Relaxed structures from a DFT study of Zn on Ga's site in free-standing monolayer GaTe

They can include metastable forms and reference structures, such as a clean host or a free molecule. Learned potentials proposed many of the starting structures, and made any amorphous part.

A slab (Ga71Te72Zn, charge +1), relaxed in HSE06:
144
Lattice="24.5458 0 0 -12.2729 21.2573 0 0 0 21" pbc="T T F"
Te -8.095 16.42 7.746
Te -10.069 19.985 7.666
Te -5.994 20.057 7.744
Te 8.211 2.386 7.941
Te 4.081 2.479 7.883
Te -6.104 12.928 7.945
Te 14.312 12.954 7.943
Te -4.028 16.497 7.89
Te 12.166 16.484 7.887
Te -1.975 20.08 7.945
Te 12.313 2.366 8
Te 6.143 5.935 7.988
Te 10.241 5.913 7.989
Te 14.342 5.891 8.026
Te -4.062 9.391 8.036
Te 4.085 9.448 8.016
Te 8.18 9.449 7.997
Te 12.273 9.432 7.989
Te 16.38 9.411 8.001
Te -2.017 12.956 7.987
Te 2.059 12.983 8.021
Te 6.133 12.995 8.017
Te 10.205 12.97 7.99
Te 0.044 16.525 7.987
Te 2.109 20.079 8.036
Te 16.415 2.357 8.09
Te 2.027 5.891 8.08
Te 18.439 5.863 8.09
Te 0.004 9.411 8.056
Te 4.124 16.548 8.057
Te 8.184 16.556 8.083
Te 20.513 2.328 8.222
Te -2.01 5.806 8.163
Te 6.239 20.094 8.165
Te 0.048 2.238 8.364
Te 10.358 20.097 8.369
Ga 4.235 0.02 8.884
Ga 14.374 17.581 8.886
Ga -6.11 17.699 9.035
Ga 8.228 0 9.143
Ga -8.159 14.132 9.145
Ga 12.311 0.004 9.25
Ga 10.253 3.55 9.229
Ga 6.161 3.558 9.192
Ga 8.197 7.092 9.249
Ga 14.325 10.603 9.23
Ga 12.272 14.143 9.195
Ga -4.075 14.152 9.191
Ga -2.021 17.711 9.19
Ga 16.393 0.002 9.344
Ga 14.336 3.541 9.294
Ga -4.078 7.059 9.343
Ga 4.104 7.095 9.274
Ga 12.284 7.079 9.258
Ga 16.375 7.071 9.294
Ga -2.039 10.616 9.284
Ga 2.049 10.625 9.285
Ga 6.139 10.627 9.262
Ga 10.23 10.613 9.25
Ga 18.424 10.594 9.25
Ga 0.008 14.167 9.252
Ga 4.096 14.17 9.286
Ga 8.181 14.155 9.276
Ga 2.059 17.715 9.284
Ga -11.874 21.028 9.258
Ga 18.424 3.534 9.395
Ga 2.121 3.565 9.37
Ga 0.007 7.082 9.364
Ga 10.245 17.637 9.375
Ga 6.142 17.71 9.366
Ga 20.484 0.017 9.541
Ga 22.501 3.509 9.538
Ga 4.178 0.142 11.33
Ga 14.239 17.569 11.333
Ga -6.161 17.729 11.489
Ga 8.136 0.006 11.599
Ga -4.109 14.188 11.642
Ga 16.336 14.208 11.601
Ga -2.069 17.721 11.642
Te -10.656 20.325 11.646
Ga 12.235 0.005 11.701
Ga 10.23 3.546 11.681
Ga 14.304 3.548 11.747
Ga 6.147 3.557 11.651
Ga 4.106 7.114 11.725
Ga 8.192 7.087 11.702
Ga 12.272 7.086 11.711
Ga 16.352 7.095 11.747
Ga -2.059 10.65 11.737
Ga 2.043 10.64 11.738
Ga 6.137 10.628 11.715
Ga 10.231 10.619 11.703
Ga 14.317 10.625 11.682
Ga 18.386 10.659 11.702
Ga 8.165 14.144 11.728
Ga -0.016 14.18 11.705
Ga 4.08 14.168 11.739
Ga 12.266 14.155 11.653
Ga 2.02 17.715 11.737
Ga 16.306 0.002 11.794
Ga 2.07 3.592 11.825
Ga -4.122 7.135 11.793
Ga -0.004 7.113 11.815
Ga 6.11 17.704 11.817
Ga 10.197 17.669 11.829
Ga 18.386 3.556 11.85
Ga 20.369 0.011 11.989
Ga 22.448 3.612 11.987
Te -4.167 16.577 12.842
Te -8.251 16.654 12.758
Te -6.275 20.076 12.756
Zn 24.184 0.209 12.893
Te 4.124 2.28 12.9
Te 8.166 2.341 12.893
Te 6.143 5.888 12.948
Te 10.245 12.992 12.95
Te 14.328 13.015 12.894
Te -6.178 13.059 12.898
Te 12.361 16.546 12.902
Te -2.126 20.078 12.898
Te 12.242 2.358 12.967
Te 10.224 5.896 12.956
Te 14.301 5.915 12.991
Te 2.089 5.96 13.043
Te 8.186 9.445 12.964
Te -4.125 9.516 13
Te -0.007 9.494 13.018
Te 4.1 9.463 12.986
Te 12.278 9.455 12.956
Te 16.352 9.476 12.968
Te -2.083 13.031 12.95
Te 2.023 13.003 12.981
Te 6.127 12.975 12.986
Te -0.054 16.545 12.95
Te 4.047 16.516 13.019
Te 8.155 16.468 13.045
Te 1.969 20.072 13
Te 16.317 2.365 13.051
Te 18.384 5.944 13.051
Te -2.085 6.02 13.109
Te 6.016 20.053 13.111
Te 20.402 2.393 13.2
Te 0.02 2.68 13.331
Te 9.962 19.901 13.334

A slab (Ga71Te72Zn, net moment 1 μB), relaxed in HSE06:
144
Lattice="24.5458 0 0 -12.2729 21.2573 0 0 0 21" pbc="T T F"
Te 4.094 2.364 8.031
Te 8.181 2.362 8.018
Te 12.272 2.363 8.009
Te 16.363 2.363 8.011
Te 20.453 2.365 8.023
Te -2.046 5.91 8.015
Te 2.046 5.909 8.016
Te 6.137 5.903 8.016
Te 10.227 5.904 8.01
Te 14.318 5.905 8.009
Te 18.408 5.906 8.011
Te -4.092 9.45 8.007
Te 0 9.445 8.013
Te 4.091 9.447 8.008
Te 8.183 9.446 8.008
Te 12.273 9.447 8.009
Te 16.363 9.448 8.008
Te -6.136 12.991 8.009
Te -2.046 12.991 8.009
Te 2.045 12.99 8.007
Te 6.136 12.989 8.006
Te 10.228 12.99 8.012
Te 14.319 12.99 8.014
Te -8.178 16.531 8.016
Te -4.094 16.536 8.017
Te -0.001 16.534 8.008
Te 4.093 16.534 8.012
Te 8.179 16.53 8.011
Te 12.274 16.531 8.024
Te -6.133 20.075 8.02
Te -2.046 20.077 8.011
Te 2.043 20.077 8.007
Te 6.132 20.075 8.01
Te 0.001 2.37 8.112
Te -10.22 20.074 8.116
Te 10.22 20.072 8.11
Ga -0.003 0.001 9.342
Ga 4.128 0.015 9.305
Ga 8.188 0.001 9.271
Ga 12.272 0.001 9.26
Ga 16.358 0 9.261
Ga 20.418 0.014 9.296
Ga 6.142 3.546 9.276
Ga 10.229 3.544 9.265
Ga 14.317 3.544 9.261
Ga 18.403 3.547 9.267
Ga 2.075 3.569 9.303
Ga 22.471 3.568 9.298
Ga -4.095 7.092 9.264
Ga 0 7.087 9.273
Ga 4.094 7.09 9.266
Ga 8.183 7.086 9.263
Ga 12.273 7.086 9.261
Ga 16.362 7.087 9.261
Ga -6.138 10.628 9.26
Ga -2.047 10.63 9.261
Ga 2.047 10.629 9.26
Ga 6.138 10.628 9.259
Ga 10.227 10.627 9.262
Ga 14.318 10.627 9.262
Ga -8.179 14.166 9.267
Ga -4.091 14.171 9.264
Ga 0 14.172 9.26
Ga 4.091 14.17 9.26
Ga 8.179 14.167 9.262
Ga 12.273 14.166 9.269
Ga -6.136 17.714 9.277
Ga -2.044 17.716 9.264
Ga 2.044 17.715 9.26
Ga 6.137 17.714 9.268
Ga 10.221 17.675 9.298
Ga 14.326 17.677 9.299
Ga 12.273 0.001 11.713
Ga 16.354 -0.002 11.713
Ga 6.139 3.544 11.729
Ga 10.229 3.544 11.717
Ga 14.318 3.544 11.714
Ga 18.406 3.545 11.72
Ga -4.095 7.096 11.716
Ga 0 7.09 11.726
Ga 4.095 7.095 11.719
Ga 8.184 7.086 11.715
Ga 12.273 7.086 11.713
Ga 16.362 7.086 11.714
Ga -6.137 10.628 11.712
Ga -2.047 10.631 11.713
Ga 2.047 10.631 11.713
Ga 6.137 10.628 11.711
Ga 10.227 10.627 11.714
Ga 14.318 10.627 11.714
Ga -8.175 14.164 11.72
Ga -4.09 14.169 11.716
Ga 0 14.172 11.712
Ga 4.09 14.169 11.712
Ga 8.175 14.164 11.715
Ga 12.273 14.168 11.722
Ga -6.134 17.713 11.731
Ga -2.043 17.715 11.716
Ga 2.043 17.715 11.713
Ga 6.134 17.712 11.722
Ga -4.081 21.255 11.723
Ga 8.156 21.254 11.748
Ga -2.055 3.566 11.751
Ga 2.056 3.568 11.756
Ga -10.211 17.694 11.752
Ga 10.211 17.693 11.751
Ga -8.157 21.254 11.757
Zn 0.002 -0.002 11.949
Te 0 2.425 12.963
Te 4.101 2.369 12.994
Te 8.188 2.362 12.972
Te 12.274 2.362 12.966
Te 16.36 2.361 12.966
Te 20.443 2.368 12.985
Te -2.058 5.934 12.983
Te 2.056 5.936 12.987
Te 6.139 5.91 12.97
Te 10.229 5.906 12.967
Te 14.318 5.905 12.965
Te 18.407 5.909 12.967
Te 8.182 9.448 12.965
Te 12.273 9.447 12.965
Te 16.364 9.447 12.964
Te -4.094 9.454 12.966
Te 0 9.457 12.966
Te 4.094 9.456 12.966
Te -6.132 12.983 12.968
Te -2.043 12.991 12.965
Te 2.045 12.991 12.964
Te 6.132 12.984 12.965
Te 10.224 12.986 12.967
Te 14.321 12.986 12.969
Te -8.163 16.508 12.988
Te -4.084 16.529 12.969
Te 0.001 16.532 12.965
Te 4.085 16.53 12.964
Te 8.162 16.509 12.983
Te 12.273 16.521 12.986
Te -10.172 20.043 12.967
Te 10.171 20.044 12.96
Te -6.105 20.071 12.99
Te -2.036 20.076 12.97
Te 2.039 20.076 12.965
Te 6.106 20.071 12.98

A slab (Ga71Te72Zn, charge -1), relaxed in r2SCAN+rVV10:
144
Lattice="24.3866 0 0 -12.1933 21.1194 0 0 0 21" pbc="T T F"
Te -0.001 2.331 7.98
Te 4.048 2.337 8.029
Te 8.121 2.346 7.998
Te 12.193 2.347 7.996
Te 16.264 2.347 7.997
Te 20.336 2.342 8.025
Te -2.031 5.856 8.009
Te 2.03 5.856 8.012
Te 6.092 5.862 7.996
Te 10.159 5.866 7.995
Te 14.227 5.866 7.995
Te 18.294 5.862 7.997
Te -4.063 9.385 7.993
Te 0 9.383 7.996
Te 4.063 9.385 7.992
Te 8.128 9.387 7.994
Te 12.193 9.388 7.994
Te 16.258 9.387 7.995
Te -6.098 12.908 7.993
Te -2.033 12.907 7.994
Te 2.033 12.907 7.994
Te 6.097 12.908 7.992
Te 10.163 12.913 7.996
Te 14.224 12.913 7.996
Te -8.141 16.435 8.013
Te -4.069 16.429 7.997
Te 0 16.428 7.994
Te 4.068 16.429 7.996
Te 8.137 16.432 8.008
Te 12.194 16.444 8.027
Te -2.035 19.948 7.995
Te 2.035 19.948 7.994
Te -10.178 19.956 7.98
Te -6.11 19.951 8.012
Te 6.108 19.951 8.01
Te 10.178 19.96 7.98
Ga 10.154 3.516 9.249
Ga 14.231 3.516 9.249
Ga 8.122 7.037 9.248
Ga 12.193 7.04 9.248
Ga 16.264 7.038 9.249
Ga -6.093 10.562 9.248
Ga -2.031 10.558 9.25
Ga 2.031 10.558 9.249
Ga 6.093 10.562 9.247
Ga 10.161 10.567 9.248
Ga 14.226 10.567 9.249
Ga -4.066 14.083 9.25
Ga 0 14.081 9.248
Ga 4.066 14.083 9.249
Ga -2.035 17.601 9.25
Ga 2.035 17.601 9.25
Ga 0 21.117 9.248
Ga -1.995 3.499 9.277
Ga 1.992 3.498 9.276
Ga 6.082 3.513 9.259
Ga 18.303 3.513 9.26
Ga -4.058 7.036 9.255
Ga -0.001 7.034 9.26
Ga 4.059 7.036 9.255
Ga -8.129 14.088 9.254
Ga 8.129 14.087 9.254
Ga 12.193 14.093 9.259
Ga -10.165 17.648 9.279
Ga -6.105 17.604 9.26
Ga 6.104 17.604 9.259
Ga 10.16 17.649 9.27
Ga -8.173 21.094 9.278
Ga -4.074 21.116 9.255
Ga 4.073 21.117 9.255
Ga 8.169 21.101 9.276
Ga 0 0.007 9.407
Ga -1.978 3.496 11.709
Ga 1.98 3.495 11.706
Ga 6.083 3.514 11.683
Ga 10.155 3.516 11.675
Ga 14.231 3.517 11.675
Ga 18.304 3.514 11.684
Ga -4.059 7.041 11.679
Ga -0.001 7.034 11.685
Ga 4.059 7.041 11.678
Ga 8.123 7.038 11.674
Ga 12.193 7.04 11.672
Ga 16.264 7.038 11.674
Ga -6.093 10.563 11.673
Ga -2.031 10.559 11.675
Ga 2.031 10.559 11.675
Ga 6.093 10.562 11.672
Ga 10.161 10.567 11.673
Ga 14.226 10.567 11.674
Ga -8.126 14.086 11.677
Ga -4.065 14.082 11.675
Ga 0 14.081 11.673
Ga 4.066 14.082 11.675
Ga 8.126 14.085 11.677
Ga 12.194 14.098 11.682
Ga -6.101 17.602 11.686
Ga -2.033 17.6 11.675
Ga 2.034 17.601 11.675
Ga 6.103 17.603 11.685
Ga -10.155 17.658 11.709
Ga 10.156 17.659 11.7
Ga -8.169 21.091 11.709
Ga -4.068 21.116 11.679
Ga 0 21.116 11.673
Ga 4.07 21.116 11.679
Ga 8.178 21.094 11.707
Zn 0.004 -0.001 11.799
Te 4.057 2.345 12.932
Te 8.128 2.347 12.935
Te 12.193 2.347 12.927
Te 16.258 2.347 12.934
Te 20.33 2.346 12.934
Te -2.039 5.875 12.936
Te 2.039 5.873 12.933
Te 6.096 5.869 12.935
Te 10.161 5.867 12.927
Te 14.225 5.867 12.927
Te 18.291 5.869 12.934
Te -4.066 9.391 12.932
Te 0 9.391 12.933
Te 4.066 9.391 12.932
Te 8.128 9.388 12.926
Te 12.193 9.387 12.927
Te 16.258 9.388 12.927
Te -6.094 12.904 12.932
Te -2.031 12.908 12.929
Te 2.032 12.907 12.929
Te 6.094 12.903 12.931
Te 10.161 12.908 12.931
Te 14.226 12.908 12.933
Te -8.125 16.416 12.935
Te -4.059 16.425 12.934
Te 0.001 16.427 12.929
Te 4.061 16.425 12.933
Te 8.129 16.418 12.931
Te 12.191 16.438 12.927
Te -6.086 19.948 12.937
Te -2.028 19.946 12.932
Te 2.029 19.947 12.931
Te 6.09 19.95 12.933
Te 0.001 2.372 13.02
Te -10.137 19.937 13.02
Te 10.141 19.934 13.014

A slab (Ga71Te72Zn, charge -1), relaxed in HSE06:
144
Lattice="24.5458 0 0 -12.2729 21.2573 0 0 0 21" pbc="T T F"
Te 0 2.344 7.965
Te 4.075 2.353 8.009
Te 8.175 2.361 7.978
Te 12.273 2.362 7.976
Te 16.371 2.361 7.979
Te 20.471 2.353 8.01
Te -2.044 5.894 7.993
Te 2.044 5.894 7.992
Te 6.132 5.9 7.978
Te 10.226 5.904 7.976
Te 14.32 5.904 7.976
Te 18.414 5.9 7.979
Te -4.09 9.446 7.974
Te 0 9.444 7.978
Te 4.09 9.447 7.973
Te 8.182 9.448 7.977
Te 12.273 9.45 7.976
Te 16.364 9.448 7.976
Te -6.137 12.993 7.973
Te -2.046 12.99 7.975
Te 2.046 12.991 7.975
Te 6.138 12.993 7.974
Te 10.23 12.998 7.98
Te 14.316 12.998 7.979
Te -8.191 16.541 7.991
Te -4.094 16.535 7.977
Te 0.001 16.534 7.975
Te 4.095 16.536 7.979
Te 8.191 16.54 7.993
Te 12.273 16.553 8.011
Te -10.243 20.085 7.966
Te -6.146 20.081 7.99
Te -2.047 20.077 7.973
Te 2.048 20.077 7.974
Te 6.147 20.081 7.993
Te 10.243 20.086 7.968
Ga 6.121 3.535 9.235
Ga 10.221 3.539 9.225
Ga 14.325 3.539 9.226
Ga 18.425 3.534 9.236
Ga -4.084 7.082 9.23
Ga 0 7.078 9.236
Ga 4.084 7.082 9.229
Ga 8.175 7.083 9.225
Ga 12.273 7.086 9.225
Ga 16.371 7.083 9.225
Ga -6.133 10.631 9.223
Ga -2.044 10.626 9.225
Ga 2.045 10.626 9.225
Ga 6.133 10.631 9.223
Ga 10.227 10.637 9.226
Ga 14.319 10.637 9.225
Ga -8.182 14.18 9.229
Ga -4.092 14.174 9.225
Ga 0 14.172 9.224
Ga 4.093 14.174 9.226
Ga 8.182 14.18 9.231
Ga 12.273 14.19 9.237
Ga -6.143 17.719 9.233
Ga -2.048 17.715 9.224
Ga 2.048 17.715 9.226
Ga 6.143 17.719 9.237
Ga -4.097 21.254 9.228
Ga 0 21.254 9.223
Ga 4.098 21.254 9.23
Ga -2.005 3.52 9.255
Ga 2.005 3.52 9.254
Ga -10.225 17.761 9.254
Ga 10.227 17.76 9.256
Ga -8.22 21.234 9.253
Ga 8.222 21.235 9.257
Ga 0 0.001 9.399
Ga -1.995 3.522 11.714
Ga 1.993 3.52 11.713
Ga 6.119 3.533 11.686
Ga 10.221 3.539 11.678
Ga 14.324 3.539 11.678
Ga 18.426 3.534 11.687
Ga -4.086 7.087 11.681
Ga 0 7.081 11.689
Ga 4.085 7.087 11.68
Ga 8.175 7.083 11.678
Ga 12.273 7.086 11.677
Ga 16.37 7.083 11.678
Ga -6.133 10.631 11.676
Ga -2.045 10.628 11.679
Ga 2.045 10.627 11.678
Ga 6.133 10.631 11.676
Ga 10.227 10.637 11.679
Ga 14.319 10.636 11.678
Ga -8.178 14.175 11.68
Ga -4.092 14.173 11.678
Ga 0 14.172 11.677
Ga 4.092 14.173 11.679
Ga 8.179 14.176 11.682
Ga 12.273 14.192 11.688
Ga -6.141 17.717 11.687
Ga -2.047 17.715 11.677
Ga 2.047 17.715 11.679
Ga 6.141 17.717 11.69
Ga -10.22 17.768 11.712
Ga 10.221 17.771 11.716
Ga -8.225 21.224 11.711
Ga 8.226 21.224 11.716
Ga -4.093 21.253 11.679
Ga 0 21.253 11.676
Ga 4.093 21.253 11.681
Zn -0.003 0.002 11.834
Te 4.082 2.357 12.93
Te 8.181 2.36 12.93
Te 12.273 2.361 12.924
Te 16.364 2.361 12.932
Te 20.463 2.358 12.933
Te -2.054 5.916 12.934
Te 2.053 5.916 12.933
Te 6.134 5.905 12.931
Te 10.227 5.905 12.926
Te 14.319 5.905 12.926
Te 18.411 5.906 12.931
Te 8.181 9.448 12.925
Te 12.273 9.449 12.926
Te 16.365 9.449 12.924
Te -4.093 9.452 12.93
Te 0 9.453 12.931
Te 4.093 9.452 12.93
Te -6.133 12.987 12.93
Te -2.045 12.991 12.927
Te 2.045 12.991 12.927
Te 6.133 12.987 12.93
Te 10.227 12.993 12.933
Te 14.32 12.992 12.931
Te -8.176 16.521 12.932
Te -4.087 16.531 12.93
Te 0 16.533 12.927
Te 4.086 16.531 12.932
Te 8.177 16.522 12.935
Te 12.273 16.545 12.933
Te -6.123 20.078 12.932
Te -2.041 20.076 12.929
Te 2.04 20.076 12.93
Te 6.122 20.078 12.935
Te -0.001 2.406 13.033
Te -10.189 20.054 13.028
Te 10.189 20.055 13.035

A slab (Ga71Te72Zn, charge -2, net moment 1 μB), relaxed in r2SCAN+rVV10:
144
Lattice="24.3866 0 0 -12.1933 21.1194 0 0 0 21" pbc="T T F"
Te -0.006 2.324 7.979
Te 4.052 2.338 8.019
Te 8.115 2.342 7.996
Te 12.2 2.348 7.982
Te 16.258 2.344 7.997
Te 20.342 2.341 8.016
Te -2.036 5.854 8.014
Te 2.033 5.86 8.002
Te 6.087 5.859 8.001
Te 10.164 5.871 7.983
Te 14.222 5.864 8.001
Te 18.298 5.868 7.984
Te -4.071 9.382 7.993
Te 0.007 9.386 7.983
Te 4.056 9.382 7.992
Te 8.136 9.388 7.982
Te 12.186 9.384 7.996
Te 16.266 9.389 7.98
Te -6.102 12.905 7.997
Te -2.027 12.912 7.98
Te 2.029 12.904 7.999
Te 6.103 12.914 7.98
Te 10.16 12.91 8.001
Te 14.229 12.917 7.983
Te -8.143 16.429 8.01
Te -4.06 16.429 7.982
Te -0.006 16.423 7.994
Te 4.075 16.43 7.983
Te 8.135 16.431 8.011
Te 12.199 16.445 8.017
Te -2.038 19.943 7.997
Te -10.183 19.954 7.982
Te -6.104 19.954 8.001
Te 2.039 19.952 7.98
Te 6.105 19.95 8.015
Te 10.183 19.961 7.971
Ga 12.197 0 9.245
Ga 10.158 3.518 9.246
Ga 8.126 7.04 9.248
Ga 16.267 7.042 9.248
Ga -2.029 10.56 9.246
Ga 6.097 10.563 9.244
Ga 14.231 10.567 9.246
Ga 18.288 10.558 9.249
Ga -4.061 14.083 9.247
Ga -0.005 14.079 9.249
Ga 4.071 14.085 9.247
Ga -2.038 17.596 9.25
Ga 2.038 17.603 9.245
Ga -1.996 3.495 9.276
Ga 1.993 3.499 9.273
Ga 6.08 3.509 9.26
Ga 14.226 3.513 9.251
Ga 18.305 3.517 9.255
Ga -4.064 7.036 9.254
Ga 0.001 7.039 9.257
Ga 4.054 7.035 9.254
Ga 12.187 7.039 9.251
Ga 2.027 10.554 9.25
Ga 10.157 10.563 9.251
Ga -8.134 14.085 9.253
Ga 8.125 14.086 9.254
Ga 12.199 14.095 9.257
Ga -10.163 17.643 9.275
Ga -6.098 17.602 9.255
Ga 6.099 17.601 9.258
Ga 10.165 17.647 9.272
Ga -8.167 21.096 9.273
Ga -4.076 21.115 9.254
Ga 4.066 21.116 9.254
Ga 8.173 21.101 9.274
Ga 24.382 0 9.408
Ga 12.197 0 11.678
Ga -1.985 3.494 11.708
Ga 1.983 3.498 11.71
Ga 6.078 3.508 11.685
Ga 10.158 3.518 11.682
Ga 14.226 3.513 11.678
Ga 18.307 3.516 11.688
Ga -4.064 7.04 11.68
Ga 0.001 7.04 11.689
Ga 4.054 7.04 11.68
Ga 8.127 7.04 11.681
Ga 12.188 7.039 11.677
Ga 16.267 7.042 11.681
Ga -2.029 10.561 11.682
Ga 2.027 10.555 11.678
Ga 6.097 10.563 11.679
Ga 10.157 10.563 11.678
Ga 14.23 10.567 11.682
Ga 18.288 10.558 11.676
Ga -8.13 14.082 11.679
Ga -4.061 14.083 11.68
Ga -0.005 14.079 11.676
Ga 4.07 14.085 11.68
Ga 8.122 14.083 11.679
Ga 12.2 14.098 11.687
Ga -6.097 17.601 11.689
Ga -2.037 17.596 11.677
Ga 2.037 17.602 11.681
Ga 6.098 17.6 11.686
Ga -10.158 17.652 11.706
Ga 10.161 17.657 11.71
Ga -8.171 21.089 11.708
Ga -4.071 21.114 11.679
Ga 4.063 21.115 11.679
Ga 8.18 21.093 11.71
Zn 24.385 -0.001 11.801
Te 4.058 2.342 12.941
Te 8.121 2.341 12.937
Te 12.2 2.347 12.944
Te 16.253 2.343 12.936
Te 20.336 2.345 12.944
Te -2.044 5.872 12.932
Te 2.041 5.877 12.944
Te 6.09 5.864 12.933
Te 10.164 5.872 12.945
Te 14.221 5.864 12.927
Te 18.296 5.873 12.949
Te -4.073 9.387 12.935
Te 0.007 9.393 12.949
Te 4.059 9.388 12.935
Te 8.135 9.389 12.944
Te 12.186 9.384 12.932
Te 16.266 9.39 12.946
Te -6.099 12.9 12.93
Te -2.026 12.913 12.946
Te 2.028 12.905 12.927
Te 6.099 12.909 12.946
Te 10.158 12.906 12.931
Te 14.232 12.913 12.949
Te -8.131 16.413 12.935
Te -4.054 16.426 12.949
Te -0.006 16.422 12.932
Te 4.069 16.427 12.948
Te 8.123 16.416 12.934
Te 12.199 16.439 12.942
Te -2.032 19.943 12.93
Te 6.086 19.948 12.93
Te -6.084 19.952 12.944
Te 2.033 19.952 12.946
Te -0.004 2.37 13.02
Te -10.141 19.931 13.016
Te 10.142 19.937 13.029

A slab (Ga71Te72Zn, charge +1), relaxed in HSE06:
144
Lattice="24.5458 0 0 -12.2729 21.2573 0 0 0 21" pbc="T T F"
Te 4.114 2.374 7.989
Te 8.191 2.365 7.985
Te 12.273 2.362 7.98
Te 16.355 2.365 7.985
Te 20.432 2.374 7.99
Te 0 2.514 8.008
Te -2.053 5.913 8.003
Te 2.053 5.913 8.003
Te 6.144 5.909 7.985
Te 10.23 5.905 7.979
Te 14.316 5.905 7.979
Te 18.402 5.909 7.985
Te 0 9.444 7.987
Te 8.183 9.446 7.98
Te 12.273 9.443 7.979
Te 16.363 9.446 7.979
Te -4.092 9.451 7.977
Te 4.092 9.452 7.978
Te -6.133 12.986 7.977
Te -2.045 12.99 7.983
Te 2.045 12.99 7.983
Te 6.133 12.986 7.978
Te 10.227 12.98 7.985
Te 14.319 12.98 7.985
Te -8.178 16.522 8.004
Te -4.093 16.534 7.987
Te 0 16.532 7.983
Te 4.093 16.534 7.988
Te 8.178 16.522 8.004
Te 12.273 16.506 7.99
Te -10.095 19.999 8.008
Te 10.096 19.999 8.008
Te -6.125 20.077 8.003
Te -2.041 20.074 7.978
Te 2.041 20.074 7.978
Te 6.125 20.077 8.004
Ga 0 -0.001 8.434
Ga 8.211 0.008 9.245
Ga 12.273 0.002 9.236
Ga 16.335 0.008 9.245
Ga 10.238 3.55 9.239
Ga 14.308 3.55 9.239
Ga 4.113 7.105 9.245
Ga 8.194 7.09 9.239
Ga 12.273 7.085 9.237
Ga 16.352 7.09 9.239
Ga 20.433 7.105 9.245
Ga -2.048 10.63 9.239
Ga 2.048 10.63 9.239
Ga 6.14 10.626 9.236
Ga 10.229 10.615 9.239
Ga 14.317 10.615 9.239
Ga 18.406 10.626 9.235
Ga 8.176 14.141 9.245
Ga 16.37 14.141 9.245
Ga -4.09 14.167 9.239
Ga 0 14.17 9.238
Ga 4.09 14.167 9.239
Ga -2.042 17.714 9.239
Ga 2.042 17.714 9.239
Ga 4.182 0.061 9.299
Ga 20.364 0.061 9.299
Ga 2.145 3.589 9.299
Ga 6.172 3.563 9.252
Ga 18.374 3.563 9.252
Ga 22.401 3.589 9.299
Ga 0 7.098 9.259
Ga 12.273 14.129 9.252
Ga 10.236 17.604 9.299
Ga 14.31 17.604 9.299
Ga -6.125 17.707 9.259
Ga 6.125 17.707 9.259
Ga 4.135 0.018 11.75
Ga 8.21 0.003 11.696
Ga 12.273 0.002 11.688
Ga 16.335 0.003 11.697
Ga 10.236 3.549 11.692
Ga 14.31 3.549 11.692
Ga 2.084 3.57 11.75
Ga 6.158 3.554 11.707
Ga 18.388 3.554 11.707
Ga 0 7.099 11.709
Ga 4.109 7.107 11.696
Ga 8.193 7.089 11.692
Ga 12.273 7.085 11.69
Ga 16.353 7.089 11.692
Ga 20.437 7.107 11.696
Ga -2.048 10.632 11.692
Ga 2.048 10.632 11.692
Ga 6.139 10.626 11.688
Ga 10.229 10.616 11.692
Ga 14.316 10.616 11.692
Ga 18.407 10.626 11.688
Ga 8.171 14.144 11.697
Ga 12.273 14.145 11.707
Ga 16.374 14.144 11.696
Ga -4.089 14.166 11.692
Ga 0 14.17 11.69
Ga 4.089 14.166 11.692
Ga -6.124 17.706 11.709
Ga -2.041 17.713 11.692
Ga 2.041 17.713 11.692
Ga 6.124 17.706 11.71
Ga 20.411 0.018 11.75
Ga 22.462 3.57 11.75
Ga 10.222 17.666 11.75
Ga 14.324 17.666 11.75
Zn -0.001 -0.001 12.586
Te 12.273 2.361 12.946
Te 10.231 5.906 12.948
Te 14.315 5.906 12.948
Te 8.182 9.447 12.946
Te 12.273 9.442 12.948
Te 16.364 9.447 12.946
Te -4.096 9.459 12.95
Te -6.129 12.979 12.95
Te -2.044 12.99 12.945
Te 2.044 12.99 12.945
Te 0 16.53 12.945
Te 4.117 2.376 12.987
Te 8.196 2.363 12.951
Te 16.35 2.363 12.951
Te 20.429 2.376 12.988
Te 0 2.525 13.022
Te -2.065 5.941 12.958
Te 2.065 5.94 12.958
Te 6.146 5.914 12.951
Te 18.4 5.914 12.951
Te 0 9.458 12.951
Te 4.096 9.458 12.95
Te 6.129 12.979 12.95
Te 10.223 12.976 12.951
Te 14.323 12.976 12.951
Te -8.16 16.497 12.958
Te -4.081 16.527 12.951
Te 4.081 16.527 12.951
Te 8.16 16.496 12.959
Te 12.273 16.503 12.988
Te -10.085 19.993 13.022
Te 10.085 19.993 13.023
Te -6.095 20.074 12.958
Te -2.033 20.073 12.95
Te 2.033 20.073 12.95
Te 6.094 20.074 12.959
